Relaxed crystal structures

Zn2O (R-3m), relaxed in r2SCAN:
{"group": "R-3m", "cell": {"a": 3.039, "c": 14.489}, "sites": [["Zn", "6c", 0, 0, 0.4196], ["O", "3a", 0, 0, 0]]}

Zn2O (P63mc), relaxed in r2SCAN:
{"group": "P6_3mc", "cell": {"a": 3.156, "c": 10.188}, "sites": [["O", "2b", "1/3", "2/3", 0.431], ["Zn", "2b", "1/3", "2/3", 0.0123], ["Zn", "2b", "1/3", "2/3", 0.245]]}

Zn2O (P-4m2), relaxed in r2SCAN:
{"group": "P-4m2", "cell": {"a": 3.264, "c": 92.872}, "sites": [["Zn", "1a", 0, 0, 0], ["Zn", "2f", 0.5, 0.5, 0.024], ["Zn", "2e", 0, 0, 0.0479], ["Zn", "2f", 0.5, 0.5, 0.0719], ["Zn", "2e", 0, 0, 0.0959], ["Zn", "2f", 0.5, 0.5, 0.1198], ["Zn", "2e", 0, 0, 0.1438], ["Zn", "2f", 0.5, 0.5, 0.1678], ["Zn", "2e", 0, 0, 0.1917], ["Zn", "2f", 0.5, 0.5, 0.2157], ["Zn", "2e", 0, 0, 0.2397], ["Zn", "2f", 0.5, 0.5, 0.2636], ["Zn", "2e", 0, 0, 0.2876], ["Zn", "2f", 0.5, 0.5, 0.3126], ["Zn", "2e", 0, 0, 0.3287], ["Zn", "2f", 0.5, 0.5, 0.3429], ["Zn", "2e", 0, 0, 0.3574], ["Zn", "2f", 0.5, 0.5, 0.3719], ["Zn", "2e", 0, 0, 0.3861], ["Zn", "2f", 0.5, 0.5, 0.4003], ["Zn", "2e", 0, 0, 0.4147], ["Zn", "2f", 0.5, 0.5, 0.4289], ["Zn", "2e", 0, 0, 0.4431], ["Zn", "2f", 0.5, 0.5, 0.4573], ["Zn", "2e", 0, 0, 0.4715], ["Zn", "2f", 0.5, 0.5, 0.4857], ["Zn", "1d", 0, 0, 0.5], ["O", "2g", 0, 0.5, 0.012], ["O", "2g", 0.5, 0, 0.036], ["O", "2g", 0, 0.5, 0.0599], ["O", "2g", 0.5, 0, 0.0839], ["O", "2g", 0, 0.5, 0.1079], ["O", "2g", 0.5, 0, 0.1319], ["O", "2g", 0, 0.5, 0.1558], ["O", "2g", 0.5, 0, 0.1798], ["O", "2g", 0, 0.5, 0.2038], ["O", "2g", 0.5, 0, 0.2278], ["O", "2g", 0, 0.5, 0.2517], ["O", "2g", 0.5, 0, 0.2757], ["O", "2g", 0, 0.5, 0.2997]]}

Zn2O (Cmc21), relaxed in r2SCAN:
{"group": "Cmc2_1", "cell": {"a": 3.23, "b": 119.901, "c": 5.199}, "sites": [["Zn", "4a", 0, 0.0001, 0.4385], ["Zn", "4a", 0.5, 0.0147, 0.188], ["Zn", "4a", 0.5, 0.0148, 0.6891], ["Zn", "4a", 0, 0.0295, 0.4382], ["Zn", "4a", 0, 0.0294, 0.939], ["Zn", "4a", 0.5, 0.0442, 0.1867], ["Zn", "4a", 0.5, 0.0441, 0.6908], ["Zn", "4a", 0, 0.0585, 0.4404], ["Zn", "4a", 0, 0.059, 0.9378], ["Zn", "4a", 0.5, 0.073, 0.1997], ["Zn", "4a", 0.5, 0.0736, 0.6792], ["Zn", "4a", 0, 0.0891, 0.45], ["Zn", "4a", 0, 0.0854, 0.9447], ["Zn", "4a", 0, 0.1056, 0.0562], ["O", "4a", 0, 0.1056, 0.4393], ["Zn", "4a", 0.5, 0.1132, 0.5633], ["O", "4a", 0.5, 0.1135, 0.9433], ["Zn", "4a", 0.5, 0.1291, 0.0661], ["O", "4a", 0.5, 0.1289, 0.4458], ["Zn", "4a", 0, 0.1368, 0.565], ["O", "4a", 0, 0.1368, 0.9455], ["Zn", "4a", 0, 0.1524, 0.0649], ["O", "4a", 0, 0.1523, 0.4453], ["Zn", "4a", 0.5, 0.1602, 0.5646], ["O", "4a", 0.5, 0.1602, 0.945], ["Zn", "4a", 0.5, 0.1758, 0.0644], ["O", "4a", 0.5, 0.1758, 0.4448], ["Zn", "4a", 0, 0.1836, 0.5642], ["O", "4a", 0, 0.1837, 0.9446], ["Zn", "4a", 0, 0.1993, 0.064], ["O", "4a", 0, 0.1992, 0.4444], ["Zn", "4a", 0.5, 0.2071, 0.5639], ["O", "4a", 0.5, 0.2071, 0.9443], ["Zn", "4a", 0.5, 0.2227, 0.0638], ["O", "4a", 0.5, 0.2226, 0.4442], ["Zn", "4a", 0, 0.2305, 0.5638], ["O", "4a", 0, 0.2305, 0.9442], ["Zn", "4a", 0, 0.2461, 0.0637], ["O", "4a", 0, 0.2461, 0.4441]]}

Zn2O (P21), relaxed in r2SCAN:
{"group": "P2_1", "cell": {"a": 3.23, "b": 5.212, "c": 60.28, "beta": 91.53}, "sites": [["Zn", "2a", 0.0002, 0.4396, 0.0003], ["Zn", "2a", 0.5144, 0.1888, 0.0285], ["Zn", "2a", 0.5144, 0.6904, 0.0286], ["Zn", "2a", 1.0281, 0.4392, 0.056], ["Zn", "2a", 1.0282, 0.94, 0.0561], ["Zn", "2a", 0.0477, 0.1871, 0.0927], ["Zn", "2a", 0.0477, 0.692, 0.0926], ["Zn", "2a", 0.5613, 0.4408, 0.1197], ["Zn", "2a", 0.5618, 0.9385, 0.1208], ["Zn", "2a", 0.0755, 0.2006, 0.1484], ["Zn", "2a", 0.0761, 0.6792, 0.1495], ["Zn", "2a", 0.5914, 0.4512, 0.1804], ["Zn", "2a", 0.5877, 0.9451, 0.1729], ["Zn", "2a", 0.6076, 0.0541, 0.2129], ["O", "2a", 0.6077, 0.4364, 0.2133], ["Zn", "2a", 0.1152, 0.5616, 0.2283], ["O", "2a", 0.1154, 0.9407, 0.2286], ["Zn", "2a", 0.1308, 0.064, 0.2597], ["O", "2a", 0.1306, 0.4428, 0.2594], ["Zn", "2a", 0.6384, 0.5629, 0.275], ["O", "2a", 0.6384, 0.9425, 0.2751], ["Zn", "2a", 0.6538, 0.0626, 0.3061], ["O", "2a", 0.6537, 0.4421, 0.306], ["Zn", "2a", 0.1615, 0.5622, 0.3216], ["O", "2a", 0.1615, 0.9418, 0.3216], ["Zn", "2a", 0.1769, 0.0618, 0.3526], ["O", "2a", 0.1768, 0.4414, 0.3525], ["Zn", "2a", 0.6846, 0.5616, 0.3681], ["O", "2a", 0.6846, 0.9411, 0.3681], ["Zn", "2a", 0.6999, 0.0613, 0.3992], ["O", "2a", 0.6999, 0.4409, 0.3991], ["Zn", "2a", 0.2077, 0.5612, 0.4147], ["O", "2a", 0.2077, 0.9407, 0.4147], ["Zn", "2a", 0.223, 0.061, 0.4457], ["O", "2a", 0.223, 0.4406, 0.4457], ["Zn", "2a", 0.7308, 0.561, 0.4612], ["O", "2a", 0.7308, 0.9405, 0.4612], ["Zn", "2a", 0.7461, 0.0609, 0.4922], ["O", "2a", 0.7461, 0.4405, 0.4922]]}

Zn2O (P42/mmc), relaxed in r2SCAN:
{"group": "P4_2/mmc", "cell": {"a": 3.035, "c": 9.72}, "sites": [["O", "2e", 0, 0, 0.25], ["Zn", "4i", 0, 0.5, 0.1196]]}

Zn2O (Pm), relaxed in r2SCAN:
{"group": "Pm", "cell": {"a": 5.205, "b": 3.23, "c": 60.64, "beta": 90}, "sites": [["Zn", "1b", 0.44, 0.5, 0.0041], ["Zn", "1b", 0.9399, 0.5, 0.0037], ["Zn", "1a", 0.1888, 0, 0.0312], ["Zn", "1a", 0.691, 0, 0.0312], ["Zn", "1b", 0.4393, 0.5, 0.0593], ["Zn", "1b", 0.9402, 0.5, 0.0596], ["Zn", "1a", 0.1881, 0, 0.0871], ["Zn", "1a", 0.6912, 0, 0.0869], ["Zn", "1a", 0.4414, 0, 0.1229], ["Zn", "1a", 0.9384, 0, 0.124], ["Zn", "1b", 0.2012, 0.5, 0.1501], ["Zn", "1b", 0.6793, 0.5, 0.1513], ["Zn", "1a", 0.4487, 0, 0.1815], ["Zn", "1a", 0.9447, 0, 0.1747], ["Zn", "1a", 0.0657, 0, 0.2142], ["O", "1a", 0.4482, 0, 0.2143], ["Zn", "1b", 0.5728, 0.5, 0.2292], ["O", "1b", 0.9523, 0.5, 0.2298], ["Zn", "1b", 0.0757, 0.5, 0.2607], ["O", "1b", 0.4549, 0.5, 0.2602], ["Zn", "1a", 0.5745, 0, 0.2758], ["O", "1a", 0.9545, 0, 0.2759], ["Zn", "1a", 0.0744, 0, 0.3068], ["O", "1a", 0.4544, 0, 0.3066], ["Zn", "1b", 0.574, 0.5, 0.3221], ["O", "1b", 0.954, 0.5, 0.3222], ["Zn", "1b", 0.0738, 0.5, 0.353], ["O", "1b", 0.4537, 0.5, 0.3529], ["Zn", "1a", 0.5735, 0, 0.3684], ["O", "1a", 0.9535, 0, 0.3685], ["Zn", "1a", 0.0733, 0, 0.3993], ["O", "1a", 0.4533, 0, 0.3992], ["Zn", "1b", 0.5732, 0.5, 0.4147], ["O", "1b", 0.9532, 0.5, 0.4147], ["Zn", "1b", 0.0731, 0.5, 0.4456], ["O", "1b", 0.453, 0.5, 0.4455], ["Zn", "1a", 0.573, 0, 0.461], ["O", "1a", 0.953, 0, 0.461], ["Zn", "1a", 0.073, 0, 0.4918], ["O", "1a", 0.453, 0, 0.4918], ["Zn", "1b", 0.573, 0.5, 0.5073], ["O", "1b", 0.953, 0.5, 0.5073], ["Zn", "1b", 0.0731, 0.5, 0.5381], ["O", "1b", 0.4531, 0.5, 0.5381], ["Zn", "1a", 0.5732, 0, 0.5536], ["O", "1a", 0.9532, 0, 0.5536], ["Zn", "1a", 0.0735, 0, 0.5844], ["O", "1a", 0.4534, 0, 0.5844], ["Zn", "1b", 0.5736, 0.5, 0.5998], ["O", "1b", 0.9536, 0.5, 0.5999], ["Zn", "1b", 0.0739, 0.5, 0.6307], ["O", "1b", 0.4539, 0.5, 0.6307], ["Zn", "1a", 0.5742, 0, 0.6461], ["O", "1a", 0.9542, 0, 0.6462], ["Zn", "1a", 0.0745, 0, 0.677], ["O", "1a", 0.4545, 0, 0.6769], ["Zn", "1b", 0.5749, 0.5, 0.6923], ["O", "1b", 0.9549, 0.5, 0.6926], ["Zn", "1b", 0.075, 0.5, 0.7234], ["O", "1b", 0.4551, 0.5, 0.7232], ["Zn", "1a", 0.5763, 0, 0.7384], ["O", "1a", 0.9555, 0, 0.739], ["Zn", "1a", 0.0733, 0, 0.7699], ["O", "1a", 0.4529, 0, 0.7693], ["Zn", "1b", 0.566, 0.5, 0.7849], ["O", "1b", 0.9488, 0.5, 0.7849], ["Zn", "1b", 0.9495, 0.5, 0.8176], ["Zn", "1b", 0.4459, 0.5, 0.8245], ["Zn", "1a", 0.703, 0, 0.8489], ["Zn", "1a", 0.1803, 0, 0.8478], ["Zn", "1b", 0.9426, 0.5, 0.8762], ["Zn", "1b", 0.4397, 0.5, 0.8751], ["Zn", "1b", 0.6888, 0.5, 0.912], ["Zn", "1b", 0.1921, 0.5, 0.9122], ["Zn", "1a", 0.4406, 0, 0.9397], ["Zn", "1a", 0.9399, 0, 0.9399], ["Zn", "1b", 0.1911, 0.5, 0.9673], ["Zn", "1b", 0.6891, 0.5, 0.9674]]}

Zn2O (Cmc21), relaxed in r2SCAN:
{"group": "Cmc2_1", "cell": {"a": 3.22, "b": 122.448, "c": 5.2}, "sites": [["Zn", "4a", 0, 0.0002, 0.4363], ["Zn", "4a", 0.5, 0.0138, 0.1852], ["Zn", "4a", 0.5, 0.0138, 0.6874], ["Zn", "4a", 0.5, 0.0318, 0.4357], ["Zn", "4a", 0.5, 0.0318, 0.9369], ["Zn", "4a", 0, 0.0457, 0.1856], ["Zn", "4a", 0, 0.0454, 0.6871], ["Zn", "4a", 0.5, 0.0591, 0.4386], ["Zn", "4a", 0.5, 0.0594, 0.9348], ["Zn", "4a", 0.5, 0.0772, 0.197], ["Zn", "4a", 0.5, 0.0775, 0.678], ["Zn", "4a", 0, 0.0918, 0.44], ["Zn", "4a", 0, 0.0892, 0.9378], ["Zn", "4a", 0, 0.1086, 0.0859], ["O", "4a", 0, 0.1081, 0.4678], ["Zn", "4a", 0.5, 0.1156, 0.5917], ["O", "4a", 0.5, 0.1163, 0.9712], ["Zn", "4a", 0.5, 0.1315, 0.0953], ["O", "4a", 0.5, 0.131, 0.4747], ["Zn", "4a", 0, 0.1388, 0.5937], ["O", "4a", 0, 0.1391, 0.9739], ["Zn", "4a", 0, 0.1543, 0.094], ["O", "4a", 0, 0.1541, 0.4742], ["Zn", "4a", 0.5, 0.1619, 0.5934], ["O", "4a", 0.5, 0.162, 0.9736], ["Zn", "4a", 0.5, 0.1773, 0.0933], ["O", "4a", 0.5, 0.1771, 0.4735], ["Zn", "4a", 0, 0.1849, 0.593], ["O", "4a", 0, 0.185, 0.9732], ["Zn", "4a", 0, 0.2002, 0.0929], ["O", "4a", 0, 0.2001, 0.4731], ["Zn", "4a", 0.5, 0.2079, 0.5927], ["O", "4a", 0.5, 0.2079, 0.9729], ["Zn", "4a", 0.5, 0.2232, 0.0926], ["O", "4a", 0.5, 0.2231, 0.4728], ["Zn", "4a", 0, 0.2309, 0.5925], ["O", "4a", 0, 0.2309, 0.9727], ["Zn", "4a", 0, 0.2462, 0.0925], ["O", "4a", 0, 0.2461, 0.4726]]}

Zn2O (Cmc21), relaxed in r2SCAN:
{"group": "Cmc2_1", "cell": {"a": 3.191, "b": 120.968, "c": 5.21}, "sites": [["Zn", "4a", 0, 0.0002, 0.441], ["Zn", "4a", 0.5, 0.0143, 0.19], ["Zn", "4a", 0.5, 0.0144, 0.692], ["Zn", "4a", 0, 0.0282, 0.4405], ["Zn", "4a", 0, 0.0283, 0.9414], ["Zn", "4a", 0, 0.0466, 0.1884], ["Zn", "4a", 0, 0.0465, 0.6934], ["Zn", "4a", 0.5, 0.0603, 0.442], ["Zn", "4a", 0.5, 0.0608, 0.94], ["Zn", "4a", 0, 0.0748, 0.2003], ["Zn", "4a", 0, 0.0753, 0.6821], ["Zn", "4a", 0.5, 0.0911, 0.4474], ["Zn", "4a", 0.5, 0.0878, 0.9453], ["Zn", "4a", 0, 0.1054, 0.0534], ["O", "4a", 0, 0.1052, 0.4348], ["Zn", "4a", 0.5, 0.1138, 0.5607], ["O", "4a", 0.5, 0.1139, 0.9387], ["Zn", "4a", 0.5, 0.1293, 0.061], ["O", "4a", 0.5, 0.1291, 0.4401], ["Zn", "4a", 0, 0.1372, 0.5611], ["O", "4a", 0, 0.1372, 0.94], ["Zn", "4a", 0, 0.1527, 0.0603], ["O", "4a", 0, 0.1525, 0.4394], ["Zn", "4a", 0.5, 0.1605, 0.5599], ["O", "4a", 0.5, 0.1606, 0.9389], ["Zn", "4a", 0.5, 0.176, 0.0593], ["O", "4a", 0.5, 0.1759, 0.4383], ["Zn", "4a", 0, 0.1839, 0.5589], ["O", "4a", 0, 0.1839, 0.938], ["Zn", "4a", 0, 0.1994, 0.0585], ["O", "4a", 0, 0.1993, 0.4375], ["Zn", "4a", 0.5, 0.2072, 0.5583], ["O", "4a", 0.5, 0.2073, 0.9373], ["Zn", "4a", 0.5, 0.2227, 0.058], ["O", "4a", 0.5, 0.2226, 0.437], ["Zn", "4a", 0, 0.2306, 0.5579], ["O", "4a", 0, 0.2306, 0.9369], ["Zn", "4a", 0, 0.246, 0.0578], ["O", "4a", 0, 0.246, 0.4368]]}

Zn2O (P21), relaxed in r2SCAN:
{"group": "P2_1", "cell": {"a": 4.618, "b": 4.385, "c": 30.843, "beta": 94.49}, "sites": [["Zn", "2a", 0.0143, 0, 0.1125], ["Zn", "2a", 0.0695, 0.4943, 0.9789], ["Zn", "2a", 0.1084, 0.9892, 0.1966], ["Zn", "2a", 0.1317, 0.4653, 0.2751], ["Zn", "2a", 0.1526, 0.4988, 0.071], ["Zn", "2a", 0.1721, 0.9655, 0.3493], ["Zn", "2a", 0.2108, 0.4654, 0.4248], ["Zn", "2a", 0.25, 0.9654, 0.5], ["Zn", "2a", 0.294, 0.9975, 0.8837], ["Zn", "2a", 0.2891, 0.4655, 0.5754], ["Zn", "2a", 0.3287, 0.9654, 0.6507], ["Zn", "2a", 0.3665, 0.4662, 0.7271], ["Zn", "2a", 0.3925, 0.9951, 0.9769], ["Zn", "2a", 0.4158, 0.9711, 0.8033], ["Zn", "2a", 0.4658, 0.4901, 0.8502], ["Zn", "2a", 0.4693, 0.9979, 0.0658], ["O", "2a", 0.0198, 0.2155, 0.5377], ["O", "2a", 0.0584, 0.7157, 0.6132], ["O", "2a", 0.1008, 0.2182, 0.6885], ["O", "2a", 0.1319, 0.7211, 0.7644], ["O", "2a", 0.356, 0.7105, 0.2364], ["O", "2a", 0.4047, 0.2125, 0.3114], ["O", "2a", 0.4408, 0.7149, 0.3869], ["O", "2a", 0.4806, 0.2151, 0.4623]]}
